Relaxed point defects in Zr10Ga4Sn3 (P31m)

Each is one defect in a periodic cell, named by the atoms that it adds and removes. Nearby atoms may have rearranged, and its site needn't be the most stable one. Unless it was free, the lattice is the bulk crystal's, which may come from another functional.

One interstitial N atom (Ga12NSn9Zr30), relaxed in r2SCAN with the lattice free:
52
Lattice="8.413 0 5.8835 -4.2065 7.2859 5.8835 -4.2065 -7.2859 5.8835" pbc="T T T"
Zr -0.996 -1.728 1.584
Zr 1.997 0 1.584
Zr -0.996 1.728 1.584
N 0.002 0 2.863
Zr 0.973 -1.681 4.17
Zr -1.939 0 4.17
Zr 0.973 1.682 4.17
Sn -1.639 -2.842 4.499
Sn 3.284 0 4.499
Sn -1.639 2.843 4.499
Zr 0.01 -4.852 5.932
Zr -4.204 -2.419 5.932
Zr 4.201 -2.433 5.932
Zr -4.204 2.42 5.932
Zr 4.201 2.433 5.932
Zr 0.01 4.853 5.932
Ga 0.002 0 6.067
Ga -2.57 -4.455 7.325
Ga 5.147 0 7.325
Ga -2.57 4.456 7.325
Ga 1.616 -2.795 7.413
Ga -3.225 0 7.413
Ga 1.616 2.795 7.413
Zr -1.112 -1.929 7.46
Zr 2.229 0 7.46
Zr -1.112 1.929 7.46
Zr -0.03 -4.907 8.783
Zr -4.232 -2.481 8.783
Zr 4.268 -2.426 8.783
Zr 4.268 2.426 8.783
Zr -4.232 2.481 8.783
Zr -0.03 4.908 8.783
Sn 2.561 -4.432 10.334
Sn -1.668 -2.893 10.319
Zr 1.068 -1.846 10.264
Sn -5.116 0 10.334
Zr -2.13 0 10.264
Sn 3.343 0 10.319
Zr 1.068 1.847 10.264
Sn -1.668 2.894 10.319
Sn 2.561 4.433 10.334
Ga 0.002 0 11.899
Ga 1.624 -2.81 13.187
Ga -3.243 0 13.187
Ga 1.624 2.81 13.187
Zr -1.14 -1.978 13.274
Zr 2.287 0 13.274
Zr -1.14 1.979 13.274
Zr 1.109 -1.918 16.061
Zr -2.213 0 16.061
Zr 1.109 1.918 16.061
Ga 0.002 0 17.425
